Relaxed structures: P63/mmc Ti(0001) on R-3m Sb2Te3(0001)

9 cells of Ti(0001) on 4 of Sb2Te3(0001), with [2-1-10] along [1-210]; the film is strained by −2.6% and −2.6% in the plane and +1.6% along its normal. The learned potential PET-MAD placed the film on the substrate, for up to three pairs of terminations. DFT then relaxed up to 6 Å on each side of the interface, with the rest of the substrate held and the rest of the film rigid, and the same atoms of each slab alone.

The interface (Sb24Te36Ti45), relaxed in r2SCAN+rVV10:
105
Lattice="8.5641 0 0 -4.2821 7.4168 0 0 0 53.76" pbc="T T F"
Te 0.005 0 6.723
Te 4.287 0 6.723
Te -2.136 3.709 6.723
Te 2.146 3.709 6.723
Sb 2.145 1.239 8.415
Sb 6.427 1.239 8.415
Sb 0.004 4.948 8.415
Sb 4.286 4.948 8.415
Te 0.002 2.474 10.387
Te 4.284 2.474 10.387
Te -2.139 6.183 10.387
Te 2.143 6.183 10.387
Sb 0 0 12.354
Sb 4.282 0 12.354
Sb -2.141 3.708 12.354
Sb 2.141 3.708 12.354
Te 2.141 1.236 14.056
Te 6.423 1.236 14.056
Te 0 4.944 14.056
Te 4.282 4.944 14.056
Te 0 2.472 17.084
Te 4.282 2.472 17.084
Te -2.141 6.181 17.084
Te 2.141 6.181 17.084
Sb 0 0 18.786
Sb 4.282 0 18.786
Sb -2.141 3.708 18.786
Sb 2.141 3.708 18.786
Te 2.141 1.236 20.759
Te 6.423 1.236 20.759
Te 0 4.944 20.759
Te 4.282 4.944 20.759
Sb 0 2.472 22.733
Sb 4.282 2.472 22.733
Sb -2.141 6.181 22.733
Sb 2.141 6.181 22.733
Te 0 0 24.434
Te 4.282 0 24.434
Te -2.141 3.708 24.434
Te 2.141 3.708 24.434
Te 2.141 1.236 27.463
Te 6.423 1.236 27.463
Te 0 4.944 27.463
Te 4.282 4.944 27.463
Sb 0 2.472 29.165
Sb 4.282 2.472 29.165
Sb -2.141 6.181 29.165
Sb 2.141 6.181 29.165
Te 6.388 3.702 30.947
Te 4.282 7.388 31.136
Te 4.3 0.039 31.233
Te 2.18 3.728 31.165
Sb 2.108 1.256 32.532
Sb 6.943 2.235 33.51
Sb 5.488 4.757 33.555
Sb -0.229 4.783 33.741
Te 1.985 6.478 35.899
Te 3.226 2.649 36.125
Te -2.508 6.514 36.083
Te -0.506 2.543 36.22
Ti -0.18 5.208 37.635
Ti 8.345 0.231 38.046
Ti 2.699 5.08 38.142
Ti 5.532 0.377 38.151
Ti 2.822 0.357 38.264
Ti 1.319 2.797 38.254
Ti 5.58 5.163 38.377
Ti 4.253 2.811 38.484
Ti 6.89 2.842 38.561
Ti 1.228 6.045 40.308
Ti 1.231 1.088 40.404
Ti -1.488 6.029 40.41
Ti 7.003 1.049 40.513
Ti -0.101 3.692 40.455
Ti 4.084 6.081 40.455
Ti 4.194 1.123 40.587
Ti 2.706 3.59 40.585
Ti 5.55 3.643 40.745
Ti -0.129 0.296 42.908
Ti 2.725 0.296 42.908
Ti 5.58 0.296 42.908
Ti -1.557 2.768 42.908
Ti 1.298 2.768 42.908
Ti 4.153 2.768 42.908
Ti -2.984 5.24 42.908
Ti -0.129 5.24 42.908
Ti 2.725 5.24 42.908
Ti 1.297 1.119 45.3
Ti 4.152 1.119 45.3
Ti 7.006 1.119 45.3
Ti -0.13 3.591 45.3
Ti 2.724 3.591 45.3
Ti 5.579 3.591 45.3
Ti -1.558 6.063 45.3
Ti 1.297 6.063 45.3
Ti 4.152 6.063 45.3
Ti -0.137 0.296 47.507
Ti 2.717 0.296 47.507
Ti 5.572 0.296 47.507
Ti -1.565 2.768 47.507
Ti 1.29 2.768 47.507
Ti 4.145 2.768 47.507
Ti -2.992 5.24 47.507
Ti -0.137 5.24 47.507
Ti 2.717 5.24 47.507

The strained slab of P63/mmc Ti(0001) alone (Ti45), relaxed in r2SCAN+rVV10:
45
Lattice="8.5641 0 0 -4.2821 7.4168 0 0 0 22.4" pbc="T T F"
Ti -0.134 0.322 6.593
Ti 2.721 0.322 6.598
Ti 5.575 0.322 6.595
Ti -1.561 2.793 6.598
Ti 1.294 2.794 6.594
Ti 4.147 2.795 6.591
Ti -2.987 5.267 6.594
Ti -0.134 5.266 6.593
Ti 2.722 5.266 6.598
Ti 1.302 1.141 8.791
Ti 4.16 1.142 8.79
Ti 7.014 1.139 8.792
Ti -0.122 3.614 8.791
Ti 2.732 3.612 8.792
Ti 5.584 3.613 8.791
Ti -1.55 6.084 8.792
Ti 1.303 6.085 8.791
Ti 4.16 6.086 8.791
Ti -0.108 0.308 11.2
Ti 2.747 0.308 11.2
Ti 5.601 0.308 11.2
Ti -1.535 2.781 11.2
Ti 1.319 2.781 11.2
Ti 4.174 2.781 11.2
Ti -2.963 5.253 11.2
Ti -0.108 5.253 11.2
Ti 2.747 5.253 11.2
Ti 1.318 1.131 13.592
Ti 4.173 1.131 13.592
Ti 7.028 1.131 13.592
Ti -0.109 3.603 13.592
Ti 2.746 3.603 13.592
Ti 5.6 3.603 13.592
Ti -1.536 6.076 13.592
Ti 1.318 6.076 13.592
Ti 4.173 6.076 13.592
Ti -0.116 0.308 15.799
Ti 2.739 0.308 15.799
Ti 5.593 0.308 15.799
Ti -1.544 2.78 15.799
Ti 1.311 2.78 15.799
Ti 4.166 2.78 15.799
Ti -2.971 5.253 15.799
Ti -0.116 5.253 15.799
Ti 2.739 5.253 15.799
